Relaxed structures from a DFT study of Ni on Ga's site at the threading mixed (a+c) dislocation in GaN (P63mc)

They can include metastable forms and reference structures, such as a clean host or a free molecule. Learned potentials proposed many of the starting structures, and made any amorphous part.

The defect in the dipole's cell (Ga335N336Ni, charge -1, net moment 2 μB), relaxed in r2SCAN:
672
Lattice="19.2073 -19.3712 2.4399 18.9034 19.3712 -3.2153 0 0 10.3674" pbc="T T T"
N 21.715 9.214 -1.771
N 16.971 11.988 -1.848
N 23.343 11.995 -1.787
N 15.517 14.836 -1.765
N 20.179 11.983 -1.746
N 18.745 14.767 -1.636
N 21.931 14.762 -1.625
Ga 28.044 7.449 -1.51
Ga 13.688 10.166 -1.541
Ga 15.3 7.291 -1.375
Ga 26.453 10.163 -1.371
N 20.634 17.535 -1.418
N 17.459 17.568 -1.421
Ga 16.9 10.117 -1.263
Ga 15.355 12.947 -1.292
Ga 24.914 7.425 -1.203
Ga 23.302 10.159 -1.176
Ga 24.942 12.916 -1.181
Ga 26.62 4.717 -1.134
Ga 18.55 7.349 -1.137
Ga 21.759 7.388 -1.084
Ga 20.119 10.132 -1.141
Ga 18.582 12.898 -1.112
Ga 21.78 12.907 -1.08
Ga 17.159 15.692 -0.974
Ga 20.336 4.612 -0.915
Ga 23.511 4.647 -0.944
Ga 20.366 15.67 -0.923
Ga 28.591 2.087 -0.81
Ga 25.457 1.913 -0.709
Ga 19.081 18.448 -0.699
Ga 35.336 0.972 -0.62
Ga 32.203 1.263 -0.623
Ga 19.14 1.822 -0.629
Ga 22.301 1.864 -0.643
Ga 30.32 -0.516 -0.52
Ga 27.363 -0.812 -0.371
N 32.569 4.785 -0.372
Ga 24.222 -0.892 -0.346
N 7.081 4.642 -0.277
Ga 12.85 0.539 -0.126
Ga 34.169 3.783 -0.114
N 10.355 4.576 -0.108
N 8.863 7.397 -0.061
Ga 9.882 0.842 0.034
Ga 6.733 0.913 0.044
Ga 3.568 0.919 0.058
N 10.529 10.206 0.101
N 31.449 -4.379 0.228
Ga 29.538 -3.554 0.156
N 12.122 7.322 0.226
Ga 16.792 -3.799 0.314
Ga 5.445 3.696 0.267
Ga 8.655 3.666 0.335
N 29.557 4.798 0.264
N 13.724 4.405 0.413
N 27.983 7.471 0.43
N 13.731 10.169 0.433
Ga 7.213 6.472 0.455
Ga 11.928 3.578 0.562
Ga 10.43 6.417 0.644
N 15.333 7.279 0.598
N 26.408 10.185 0.574
Ga 31.317 -6.278 0.745
N 12.204 -4.771 0.726
Ga 31.191 4.068 0.715
N 24.892 7.42 0.743
N 16.923 10.12 0.703
N 15.385 12.964 0.678
Ga 15.4 -6.588 0.833
N 26.593 4.693 0.808
N 18.568 7.33 0.827
N 20.119 10.135 0.816
N 23.281 10.168 0.774
N 18.58 12.915 0.848
N 24.898 12.947 0.768
N 10.645 -7.436 0.885
N 17.127 4.503 0.928
Ga 29.609 6.602 0.882
N 21.761 7.376 0.87
Ga 12.085 9.209 0.875
N 21.755 12.928 0.874
N 33.487 -1.662 1.019
N 20.361 4.581 1.045
N 23.521 4.625 1.007
Ga 13.675 6.291 1.025
N 17.146 15.724 0.99
N 20.332 15.704 1.034
Ga 13.846 -9.27 1.072
N 28.641 2.01 1.141
Ga 28.02 9.273 1.06
Ga 13.707 12.043 1.099
N 7.553 -7.386 1.238
Ga 13.847 -4.062 1.186
Ga 33.107 -3.561 1.242
N 25.487 1.88 1.248
Ga 15.281 9.173 1.2
Ga 12.278 -6.584 1.335
N 9.227 -4.666 1.269
N 35.355 1.025 1.34
N 32.23 1.346 1.317
N 19.165 1.78 1.33
N 22.328 1.834 1.315
Ga 26.503 6.533 1.31
Ga 24.881 9.25 1.342
N 19.043 18.491 1.255
N 30.297 -0.529 1.41
N 16.008 1.637 1.351
Ga 28.196 3.836 1.399
Ga 16.954 6.399 1.408
Ga 18.512 9.199 1.412
Ga 16.938 11.981 1.37
Ga 23.343 11.993 1.446
Ga 15.46 14.8 1.439
Ga 10.694 -9.24 1.499
N 6.164 -4.607 1.5
Ga 20.191 6.45 1.549
Ga 23.372 6.48 1.517
Ga 21.719 9.226 1.459
Ga 20.161 11.977 1.48
N 11.201 -1.985 1.564
N 21.076 -0.966 1.65
N 24.235 -0.924 1.608
N 27.36 -0.843 1.577
Ga 15.599 3.512 1.584
Ga 18.709 14.744 1.583
Ga 21.907 14.747 1.604
N 8.059 -1.85 1.687
N 14.761 -1.367 1.703
N 17.9 -1.058 1.718
Ga 18.809 3.652 1.741
Ga 25.136 3.735 1.672
Ga 9.166 -6.504 1.781
N 4.898 -1.832 1.767
Ga 35.134 -0.865 1.759
N 12.831 0.569 1.804
Ga 21.997 3.697 1.762
N 34.144 3.867 1.82
Ga 17.426 17.532 1.802
Ga 20.601 17.512 1.809
Ga 10.832 -3.823 1.851
N 23.022 -3.713 1.924
N 26.219 -3.675 1.938
Ga 32.113 -0.593 1.878
N 19.869 -3.751 2.011
N 3.595 0.942 2.013
N 6.758 0.939 1.999
N 9.896 0.882 1.985
Ga 23.967 0.949 2.028
Ga 27.147 1.035 1.964
Ga 30.344 1.442 2.004
N 23.07 -14.725 2.127
Ga 7.768 -3.708 2.137
N 29.463 -3.545 2.096
Ga 17.668 0.83 2.1
Ga 20.805 0.909 2.068
Ga 33.843 2.011 2.128
N 19.901 -14.721 2.196
N 21.622 -6.489 2.179
N 24.816 -6.463 2.152
Ga 14.653 0.578 2.248
N 5.47 3.719 2.225
N 21.631 -11.981 2.27
N 24.829 -11.969 2.251
N 23.27 -9.227 2.255
N 26.489 -9.199 2.313
N 28.062 -6.41 2.293
N 16.769 -3.883 2.251
Ga 4.634 -3.692 2.261
Ga 25.878 -1.794 2.342
Ga 29.034 -1.672 2.3
N 8.685 3.699 2.297
N 16.785 -14.655 2.389
N 18.476 -11.968 2.434
N 20.094 -9.248 2.357
N 18.474 -6.539 2.369
Ga 19.554 -1.884 2.43
Ga 22.715 -1.841 2.364
Ga 12.878 -1.399 2.405
Ga 9.705 -1.003 2.387
N 7.234 6.488 2.415
Ga 19.607 -18.453 2.534
Ga 16.391 -2.036 2.53
Ga 3.347 -0.925 2.497
Ga 6.521 -0.93 2.456
N 11.958 3.596 2.519
N 31.07 3.775 2.532
N 16.938 -9.256 2.62
Ga 24.663 -4.584 2.638
N 10.465 6.431 2.611
Ga 21.476 -15.685 2.729
N 31.363 -6.316 2.728
Ga 21.489 -4.623 2.676
Ga 27.916 -4.495 2.726
Ga 11.562 1.701 2.716
Ga 2.042 1.844 2.74
Ga 8.384 1.819 2.728
Ga 5.211 1.85 2.716
Ga 18.337 -15.678 2.843
N 15.337 -11.935 2.756
Ga 23.241 -7.37 2.832
N 15.341 -6.56 2.771
N 29.546 6.544 2.82
N 12.12 9.199 2.847
Ga 20.064 -12.92 2.944
Ga 23.225 -12.907 2.854
Ga 21.699 -10.153 2.935
Ga 24.879 -10.122 2.907
Ga 20.091 -7.41 2.945
Ga 26.45 -7.322 2.883
Ga 18.388 -4.684 2.853
Ga 7.1 4.616 2.944
Ga 32.675 4.688 2.874
Ga 28.089 -10.107 3.034
N 13.788 -9.239 3.013
N 13.727 -3.78 3.004
N 13.737 6.298 3.003
N 27.971 9.246 3.001
Ga 18.554 -10.163 3.118
Ga 29.685 -7.267 3.14
Ga 10.36 4.535 3.104
N 13.727 12.063 3.065
Ga 16.94 -12.887 3.181
N 12.205 -11.893 3.202
Ga 16.97 -7.44 3.234
N 33.146 -3.534 3.222
Ga 8.852 7.386 3.155
N 15.314 9.169 3.171
N 12.215 -6.527 3.275
Ga 15.318 -4.722 3.328
N 28.097 3.749 3.336
N 26.448 6.492 3.254
N 24.853 9.235 3.288
Ga 10.49 10.206 3.316
N 16.962 11.995 3.336
Ga 15.415 -10.144 3.449
N 10.638 -9.206 3.441
Ga 31.446 -4.476 3.421
N 16.981 6.378 3.373
Ga 12.081 7.306 3.436
N 18.529 9.194 3.373
N 21.713 9.216 3.412
N 20.176 11.985 3.438
N 23.341 11.996 3.396
N 15.469 14.849 3.415
N 15.539 3.52 3.523
Ga 29.701 4.746 3.509
N 20.181 6.426 3.506
N 23.338 6.45 3.467
N 18.733 14.769 3.545
Ga 13.831 -12.805 3.599
N 25.067 3.685 3.618
Ga 13.763 4.423 3.649
Ga 13.683 10.17 3.649
N 21.927 14.763 3.558
Ga 13.841 -7.445 3.671
N 9.107 -6.463 3.724
N 35.103 -0.822 3.714
N 18.767 3.62 3.699
N 21.945 3.656 3.716
Ga 28.043 7.449 3.674
N 10.736 -3.74 3.786
N 32.084 -0.575 3.816
Ga 15.299 7.293 3.809
Ga 26.453 10.163 3.813
N 20.63 17.536 3.766
N 17.45 17.571 3.761
Ga 12.267 -10.108 3.871
N 27.076 0.983 3.922
N 30.284 1.354 3.944
Ga 16.897 10.121 3.921
Ga 15.341 12.951 3.895
Ga 12.351 -4.728 3.972
N 17.617 0.788 4.049
N 20.747 0.86 4.021
N 23.899 0.897 3.983
Ga 26.619 4.717 4.049
Ga 18.549 7.351 4.047
Ga 24.914 7.425 3.981
Ga 20.117 10.134 4.043
Ga 23.302 10.159 4.008
Ga 24.941 12.916 4.003
Ga 10.71 -7.417 4.129
N 7.703 -3.659 4.083
N 33.839 2.09 4.077
Ga 17.085 4.556 4.141
Ga 21.759 7.389 4.099
Ga 18.577 12.9 4.073
Ga 21.778 12.907 4.104
N 4.584 -3.652 4.213
Ga 33.454 -1.75 4.241
N 14.615 0.549 4.181
Ga 23.509 4.648 4.239
Ga 17.151 15.696 4.212
N 22.655 -1.893 4.318
N 25.818 -1.849 4.296
N 28.957 -1.744 4.252
N 12.823 -1.326 4.341
N 9.647 -0.952 4.347
Ga 20.335 4.613 4.268
Ga 20.361 15.671 4.26
N 19.498 -1.939 4.385
N 6.464 -0.884 4.412
Ga 28.587 2.087 4.373
N 19.631 -18.423 4.491
Ga 7.578 -7.387 4.478
Ga 9.256 -4.691 4.512
N 16.386 -2.114 4.48
N 3.299 -0.883 4.452
Ga 22.299 1.865 4.541
Ga 25.453 1.914 4.473
Ga 19.078 18.448 4.485
N 21.43 -4.666 4.627
N 24.619 -4.624 4.595
Ga 35.329 0.966 4.562
Ga 32.196 1.256 4.561
Ga 15.985 1.714 4.572
Ga 19.139 1.823 4.555
N 21.495 -15.662 4.683
Ga 6.155 -4.623 4.736
N 27.873 -4.564 4.682
Ga 30.304 -0.519 4.67
N 11.499 1.782 4.674
N 1.996 1.886 4.694
N 5.168 1.89 4.671
N 8.345 1.866 4.685
N 18.344 -15.645 4.793
N 23.233 -12.893 4.808
N 23.213 -7.39 4.787
N 26.442 -7.346 4.847
N 18.307 -4.742 4.797
Ga 11.149 -2.072 4.797
Ga 24.213 -0.892 4.839
Ga 27.346 -0.806 4.811
N 32.569 4.785 4.812
N 20.056 -12.904 4.893
N 21.682 -10.153 4.886
N 24.88 -10.124 4.865
N 20.042 -7.432 4.893
Ga 8.026 -1.883 4.913
Ga 14.733 -1.284 4.94
Ga 17.881 -0.996 4.94
Ga 21.054 -0.927 4.877
N 7.08 4.641 4.907
N 28.11 -10.113 5
Ga 4.867 -1.854 4.995
N 16.912 -12.862 5.123
N 18.518 -10.163 5.063
N 29.714 -7.289 5.112
Ga 12.849 0.539 5.058
Ga 34.167 3.779 5.069
N 10.355 4.575 5.075
N 8.862 7.396 5.123
N 16.9 -7.471 5.177
Ga 19.857 -3.711 5.244
Ga 23.001 -3.68 5.152
Ga 26.197 -3.639 5.168
Ga 9.882 0.842 5.217
Ga 3.566 0.918 5.242
Ga 6.732 0.912 5.228
Ga 18.089 -17.511 5.251
N 15.199 -4.813 5.265
N 31.287 -4.397 5.333
Ga 29.418 -3.531 5.342
N 10.525 10.206 5.287
Ga 19.952 -14.759 5.43
Ga 23.105 -14.752 5.356
N 15.36 -10.158 5.39
Ga 21.623 -6.462 5.411
Ga 24.799 -6.431 5.378
N 29.557 4.801 5.447
N 12.122 7.321 5.41
N 13.767 -12.837 5.538
Ga 21.661 -11.992 5.503
Ga 24.84 -11.976 5.477
Ga 23.277 -9.215 5.484
Ga 26.476 -9.187 5.535
Ga 28.022 -6.369 5.517
Ga 16.79 -3.799 5.498
Ga 5.444 3.696 5.451
Ga 8.655 3.666 5.518
Ga 16.858 -14.71 5.629
Ga 20.121 -9.24 5.593
N 13.766 -7.479 5.611
Ga 18.496 -6.51 5.609
N 13.724 4.404 5.596
Ga 7.212 6.472 5.639
N 27.983 7.472 5.614
N 13.738 10.163 5.619
Ga 18.528 -11.989 5.673
Ga 11.928 3.578 5.746
N 12.205 -10.134 5.81
Ga 10.429 6.418 5.827
N 15.334 7.276 5.782
N 26.409 10.185 5.757
Ga 16.987 -9.267 5.861
N 12.203 -4.771 5.91
Ga 31.19 4.07 5.898
N 24.892 7.421 5.926
N 16.925 10.118 5.886
N 15.394 12.965 5.861
Ga 15.404 -11.972 5.997
Ga 15.399 -6.588 6.016
Ga 31.274 -6.279 5.956
N 26.591 4.696 5.991
N 18.568 7.329 6.01
N 20.12 10.134 6
N 23.281 10.168 5.958
N 18.585 12.915 6.033
N 24.899 12.947 5.952
N 10.644 -7.436 6.068
N 17.127 4.502 6.111
Ga 29.609 6.603 6.066
N 21.76 7.376 6.053
Ga 12.086 9.212 6.056
N 21.757 12.928 6.057
N 33.468 -1.668 6.206
N 20.36 4.581 6.228
N 23.518 4.627 6.19
Ga 13.675 6.291 6.208
Ga 28.021 9.274 6.244
N 17.177 15.728 6.17
N 20.344 15.704 6.216
Ga 13.846 -9.27 6.256
N 28.636 2.019 6.323
Ga 13.698 12.056 6.268
Ga 12.274 -11.933 6.444
N 7.553 -7.386 6.421
Ga 13.846 -4.061 6.37
N 25.478 1.888 6.43
Ga 15.282 9.171 6.382
N 19.052 18.494 6.439
Ga 12.278 -6.584 6.519
N 9.227 -4.665 6.453
Ga 33.102 -3.546 6.537
N 35.351 1.026 6.521
N 32.228 1.351 6.499
N 16.007 1.637 6.534
N 19.163 1.78 6.514
N 22.324 1.836 6.498
Ga 26.503 6.535 6.494
Ga 24.881 9.25 6.526
N 30.28 -0.51 6.596
Ga 28.194 3.843 6.581
Ga 16.954 6.398 6.591
Ga 18.513 9.198 6.595
Ga 21.719 9.225 6.642
Ga 16.939 11.98 6.551
Ga 23.344 11.992 6.63
Ga 15.496 14.8 6.633
Ga 10.694 -9.24 6.683
N 6.162 -4.607 6.684
N 11.201 -1.985 6.748
Ga 20.191 6.45 6.733
Ga 23.371 6.481 6.7
Ga 20.163 11.975 6.664
N 21.071 -0.965 6.834
N 24.224 -0.92 6.792
N 27.332 -0.814 6.755
Ga 15.598 3.512 6.767
Ga 18.725 14.744 6.768
Ga 21.913 14.746 6.788
N 8.058 -1.85 6.871
N 14.76 -1.367 6.886
N 17.897 -1.058 6.902
Ga 35.129 -0.861 6.946
Ga 18.808 3.652 6.925
Ga 21.995 3.698 6.946
Ga 25.133 3.74 6.855
Ga 9.166 -6.504 6.965
Ga 10.831 -3.823 7.034
N 4.897 -1.832 6.95
N 12.831 0.569 6.988
N 34.144 3.868 7.003
Ga 17.436 17.533 6.985
Ga 20.607 17.512 6.993
N 23.007 -3.713 7.108
N 26.18 -3.671 7.123
Ga 32.096 -0.587 7.066
Ga 27.137 1.05 7.148
N 18.043 -17.46 7.205
N 19.863 -3.751 7.195
N 29.312 -3.47 7.205
N 3.594 0.942 7.197
N 6.757 0.94 7.182
N 9.896 0.882 7.169
Ga 23.963 0.951 7.211
Ga 30.341 1.453 7.188
N 23.069 -14.726 7.311
N 24.81 -6.464 7.336
Ga 7.768 -3.708 7.321
Ga 17.667 0.83 7.283
Ga 20.803 0.91 7.252
Ga 33.841 2.012 7.313
N 19.899 -14.723 7.38
N 24.828 -11.969 7.435
N 23.268 -9.228 7.439
N 21.619 -6.49 7.363
N 16.766 -3.883 7.435
Ga 4.632 -3.691 7.445
Ga 14.653 0.577 7.432
N 5.47 3.72 7.409
N 21.63 -11.982 7.454
N 20.093 -9.249 7.541
N 26.488 -9.198 7.497
N 28.057 -6.398 7.483
Ga 22.709 -1.841 7.548
Ga 25.869 -1.791 7.522
Ga 29.001 -1.647 7.482
N 8.685 3.699 7.481
N 16.783 -14.657 7.572
N 18.475 -11.97 7.618
N 18.472 -6.539 7.553
Ga 19.551 -1.884 7.614
Ga 12.877 -1.399 7.589
Ga 9.705 -1.003 7.571
Ga 6.52 -0.93 7.64
N 7.235 6.49 7.599
Ga 19.604 -18.455 7.718
Ga 16.389 -2.036 7.713
Ga 3.345 -0.924 7.681
N 11.958 3.596 7.702
N 31.069 3.777 7.714
N 16.938 -9.257 7.803
Ga 24.646 -4.584 7.823
N 10.465 6.432 7.794
Ga 21.475 -15.686 7.913
N 15.337 -11.935 7.939
N 31.373 -6.344 7.909
Ga 21.481 -4.624 7.861
Ga 27.903 -4.475 7.915
Ga 11.562 1.701 7.9
Ga 2.042 1.845 7.924
Ga 8.384 1.819 7.912
Ga 5.211 1.851 7.9
Ga 18.335 -15.681 8.026
Ga 23.225 -12.907 8.037
Ga 23.239 -7.372 8.016
N 15.34 -6.56 7.955
Ga 18.384 -4.685 8.037
N 29.546 6.545 8.004
N 12.123 9.198 8.03
Ga 20.063 -12.921 8.127
Ga 21.698 -10.154 8.119
Ga 24.878 -10.122 8.09
Ga 20.089 -7.412 8.129
Ga 26.451 -7.318 8.065
Ga 7.1 4.617 8.128
Ga 32.675 4.688 8.058
Ga 28.089 -10.105 8.219
N 13.788 -9.239 8.196
N 13.727 -3.78 8.188
N 13.737 6.297 8.187
N 27.971 9.246 8.185
N 13.744 12.053 8.249
Ga 18.554 -10.165 8.302
Ga 29.702 -7.253 8.323
Ga 10.36 4.536 8.287
Ga 8.854 7.388 8.338
Ga 16.939 -12.888 8.365
N 12.206 -11.893 8.385
Ga 16.969 -7.441 8.418
N 26.448 6.492 8.438
N 15.317 9.165 8.355
N 12.216 -6.527 8.458
Ga 15.317 -4.722 8.512
N 33.224 -3.501 8.482
N 28.097 3.75 8.52
N 24.854 9.234 8.472
Ga 10.499 10.211 8.495
Ga 15.415 -10.144 8.633
N 10.638 -9.206 8.624
N 16.982 6.377 8.557
Ga 12.082 7.306 8.619
N 18.532 9.192 8.557
Ni 31.525 -4.502 8.663
N 15.54 3.519 8.707
Ga 29.701 4.746 8.693
N 20.182 6.425 8.69
N 23.338 6.449 8.651
Ga 13.832 -12.805 8.782
N 25.068 3.684 8.803
Ga 13.763 4.423 8.833
Ga 13.841 -7.446 8.855
N 9.107 -6.463 8.908
N 35.123 -0.806 8.896
N 18.767 3.62 8.883
N 21.946 3.655 8.9
N 10.737 -3.74 8.97
N 32.098 -0.563 8.999
Ga 12.267 -10.108 9.054
N 27.081 0.983 9.11
N 30.29 1.361 9.13
Ga 12.351 -4.728 9.156
N 17.618 0.788 9.233
N 20.749 0.86 9.206
N 23.902 0.898 9.168
Ga 10.71 -7.417 9.313
N 7.705 -3.659 9.267
N 33.845 2.095 9.262
Ga 17.085 4.555 9.324
N 4.588 -3.652 9.396
Ga 33.477 -1.737 9.423
N 14.616 0.549 9.365
N 22.661 -1.892 9.503
N 25.83 -1.846 9.481
N 28.978 -1.745 9.45
N 12.824 -1.326 9.525
N 9.647 -0.952 9.531
N 19.5 -1.939 9.569
N 3.302 -0.882 9.635
N 6.466 -0.884 9.595
N 19.629 -18.422 9.674
Ga 7.579 -7.387 9.662
Ga 9.257 -4.691 9.696
N 16.387 -2.114 9.664
N 21.437 -4.665 9.813
N 24.637 -4.62 9.784
Ga 15.986 1.714 9.756
N 21.494 -15.662 9.866
Ga 6.158 -4.623 9.92
N 27.933 -4.546 9.895
N 11.5 1.783 9.857
N 1.999 1.888 9.878
N 5.17 1.891 9.855
N 8.346 1.866 9.869
N 18.343 -15.645 9.976
N 23.234 -12.891 9.992
N 24.883 -10.121 10.049
N 23.218 -7.388 9.971
N 26.452 -7.34 10.03
N 18.31 -4.741 9.982
Ga 11.15 -2.072 9.981
N 20.057 -12.903 10.077
N 21.684 -10.152 10.07
N 20.044 -7.431 10.077
Ga 8.028 -1.883 10.097
Ga 14.734 -1.284 10.124
Ga 17.883 -0.996 10.123
Ga 21.058 -0.928 10.061
N 18.519 -10.163 10.247
N 28.115 -10.108 10.186
Ga 4.87 -1.854 10.178
N 16.912 -12.862 10.306
N 29.738 -7.276 10.302
Ga 23.011 -3.679 10.336
Ga 26.224 -3.634 10.347
Ga 18.087 -17.511 10.434
N 16.901 -7.47 10.36
N 15.201 -4.813 10.449
Ga 19.861 -3.711 10.428
Ga 23.105 -14.751 10.539
Ga 19.952 -14.758 10.614
N 15.36 -10.158 10.574
Ga 21.626 -6.462 10.595
Ga 24.806 -6.429 10.561
N 13.767 -12.837 10.722
Ga 21.662 -11.991 10.687
Ga 24.841 -11.974 10.661
Ga 23.279 -9.214 10.668
Ga 26.48 -9.184 10.718
Ga 28.038 -6.368 10.696
Ga 16.857 -14.71 10.813
Ga 20.122 -9.239 10.777
N 13.767 -7.479 10.795
Ga 18.497 -6.51 10.793
Ga 18.528 -11.988 10.857
N 12.205 -10.134 10.994
Ga 16.987 -9.267 11.045
Ga 15.404 -11.972 11.18
Ga 12.274 -11.933 11.628
N 18.048 -17.455 12.389
